Relaxed surfaces of TmTcN2 (Pnma)

Miller indices refer to the conventional cell with roughly a = 5.6 Å, b = 3.1 Å, c = 10.6 Å. A slab's termination, or an adsorbate's site, needn't be the most stable one. Unless it was free, the lattice is the bulk crystal's, which may come from another functional.

A (103) slab with O added as an adsorbate (N48OTc24Tm24), relaxed in RPBE with the first 60 atoms held:
97
Lattice="6.2279 0 0 0 19.9815 0 0 0 23.7743" pbc="T T F"
N 2.335 0.627 6.462
N 5.449 0.627 6.462
N 2.335 6.982 6.61
N 5.449 6.982 6.61
Tc 0.778 8.194 6.748
Tc 3.892 8.194 6.748
N 2.335 16.883 6.99
N 5.449 16.883 6.99
Tc 2.335 18.997 7.223
Tc 5.449 18.997 7.223
N 0.778 12.754 7.408
N 3.892 12.754 7.408
Tm 2.335 14.567 7.35
Tm 5.449 14.567 7.35
Tm 2.335 11.098 7.605
Tm 5.449 11.098 7.605
Tm 0.778 5.272 7.701
Tm 3.892 5.272 7.701
Tm 0.778 1.807 7.846
Tm 3.892 1.807 7.846
N 2.335 3.551 7.81
N 5.449 3.551 7.81
N 0.778 9.358 8.364
N 3.892 9.358 8.364
Tc 0.778 17.232 8.353
Tc 3.892 17.232 8.353
N 0.778 19.348 8.456
N 3.892 19.348 8.456
Tc 2.335 7.907 8.736
Tc 5.449 7.907 8.736
N 0.778 15.092 8.863
N 3.892 15.092 8.863
N 2.335 5.869 9.349
N 5.449 5.869 9.349
Tc 0.778 13.124 9.576
Tc 3.892 13.124 9.576
N 2.335 11.68 9.814
N 5.449 11.68 9.814
N 2.335 1.682 9.854
N 5.449 1.682 9.854
Tc 2.335 3.705 9.946
Tc 5.449 3.705 9.946
Tm 2.335 19.304 10.278
Tm 5.449 19.304 10.278
N 0.778 17.436 10.429
N 3.892 17.436 10.429
Tm 2.335 15.722 10.61
Tm 5.449 15.722 10.61
Tm 0.778 10.008 10.664
Tm 3.892 10.008 10.664
N 2.335 8.293 10.845
N 5.449 8.293 10.845
Tm 0.778 6.426 10.996
Tm 3.892 6.426 10.996
Tc 0.778 2.043 11.329
Tc 3.892 2.043 11.329
N 0.778 4.066 11.42
N 3.892 4.066 11.42
N 0.778 14.05 11.461
N 3.892 14.05 11.461
Tc 2.335 12.613 11.7
Tc 5.449 12.603 11.694
N 0.784 19.872 11.907
N 3.887 19.872 11.907
N 2.335 10.634 12.404
N 5.449 10.613 12.388
Tc 0.685 17.848 12.561
Tc 3.986 17.848 12.561
N 2.335 6.377 12.818
N 5.449 6.374 12.817
N 5.449 16.385 12.828
Tc 2.335 8.493 12.921
Tc 5.449 8.49 12.919
N 2.335 16.411 12.914
Tm 2.335 3.946 13.428
Tm 5.449 3.941 13.431
N 0.777 2.205 13.469
N 3.894 2.205 13.469
Tm 2.335 0.503 13.553
Tm 5.449 0.475 13.577
N 5.449 12.905 13.794
Tm 0.743 14.615 13.779
Tm 3.928 14.616 13.779
Tm 0.779 11.144 13.913
Tm 3.892 11.144 13.913
N 2.335 12.966 13.904
Tc 0.778 6.73 14.048
Tc 3.893 6.73 14.048
N 0.777 8.838 14.284
N 3.894 8.838 14.284
Tc 2.335 17.609 14.465
Tc 5.449 17.308 14.576
N 0.718 18.765 14.552
N 3.953 18.765 14.552
N 0.778 5.123 14.817
N 3.893 5.123 14.817
O 5.449 15.445 15.249

A (103) slab with O added as an adsorbate (N48OTc24Tm24), relaxed in RPBE with the first 60 atoms held:
97
Lattice="6.2279 0 0 0 19.9815 0 0 0 23.7743" pbc="T T F"
N 2.335 0.627 6.462
N 5.449 0.627 6.462
N 2.335 6.982 6.61
N 5.449 6.982 6.61
Tc 0.778 8.194 6.748
Tc 3.892 8.194 6.748
N 2.335 16.883 6.99
N 5.449 16.883 6.99
Tc 2.335 18.997 7.223
Tc 5.449 18.997 7.223
N 0.778 12.754 7.408
N 3.892 12.754 7.408
Tm 2.335 14.567 7.35
Tm 5.449 14.567 7.35
Tm 2.335 11.098 7.605
Tm 5.449 11.098 7.605
Tm 0.778 5.272 7.701
Tm 3.892 5.272 7.701
Tm 0.778 1.807 7.846
Tm 3.892 1.807 7.846
N 2.335 3.551 7.81
N 5.449 3.551 7.81
N 0.778 9.358 8.364
N 3.892 9.358 8.364
Tc 0.778 17.232 8.353
Tc 3.892 17.232 8.353
N 0.778 19.348 8.456
N 3.892 19.348 8.456
Tc 2.335 7.907 8.736
Tc 5.449 7.907 8.736
N 0.778 15.092 8.863
N 3.892 15.092 8.863
N 2.335 5.869 9.349
N 5.449 5.869 9.349
Tc 0.778 13.124 9.576
Tc 3.892 13.124 9.576
N 2.335 11.68 9.814
N 5.449 11.68 9.814
N 2.335 1.682 9.854
N 5.449 1.682 9.854
Tc 2.335 3.705 9.946
Tc 5.449 3.705 9.946
Tm 2.335 19.304 10.278
Tm 5.449 19.304 10.278
N 0.778 17.436 10.429
N 3.892 17.436 10.429
Tm 2.335 15.722 10.61
Tm 5.449 15.722 10.61
Tm 0.778 10.008 10.664
Tm 3.892 10.008 10.664
N 2.335 8.293 10.845
N 5.449 8.293 10.845
Tm 0.778 6.426 10.996
Tm 3.892 6.426 10.996
Tc 0.778 2.043 11.329
Tc 3.892 2.043 11.329
N 0.778 4.066 11.42
N 3.892 4.066 11.42
N 0.778 14.05 11.461
N 3.892 14.05 11.461
Tc 2.313 12.605 11.699
Tc 5.472 12.605 11.699
N 3.892 19.842 11.936
N 0.778 19.878 11.886
N 2.336 10.637 12.412
N 5.449 10.637 12.412
Tc 3.892 17.793 12.561
Tc 0.778 17.875 12.558
N 2.336 6.381 12.819
N 5.449 6.381 12.819
Tc 2.333 8.497 12.922
Tc 5.452 8.497 12.922
N 2.327 16.371 12.925
N 5.458 16.371 12.925
Tm 2.336 3.94 13.428
Tm 5.449 3.94 13.428
N 0.778 2.2 13.466
N 3.892 2.2 13.466
Tm 2.332 0.478 13.567
Tm 5.453 0.478 13.567
Tm 3.892 14.57 13.622
Tm 0.778 14.653 13.794
Tm 3.892 11.149 13.922
Tm 0.778 11.157 13.93
N 2.331 12.967 13.881
N 5.454 12.967 13.881
Tc 0.778 6.731 14.051
Tc 3.892 6.732 14.05
N 0.778 8.843 14.287
N 3.892 8.843 14.287
N 0.778 18.846 14.519
Tc 2.326 17.493 14.563
Tc 5.459 17.493 14.563
N 3.892 18.705 14.648
N 0.778 5.121 14.813
N 3.892 5.123 14.814
O 0.778 16.209 15.344
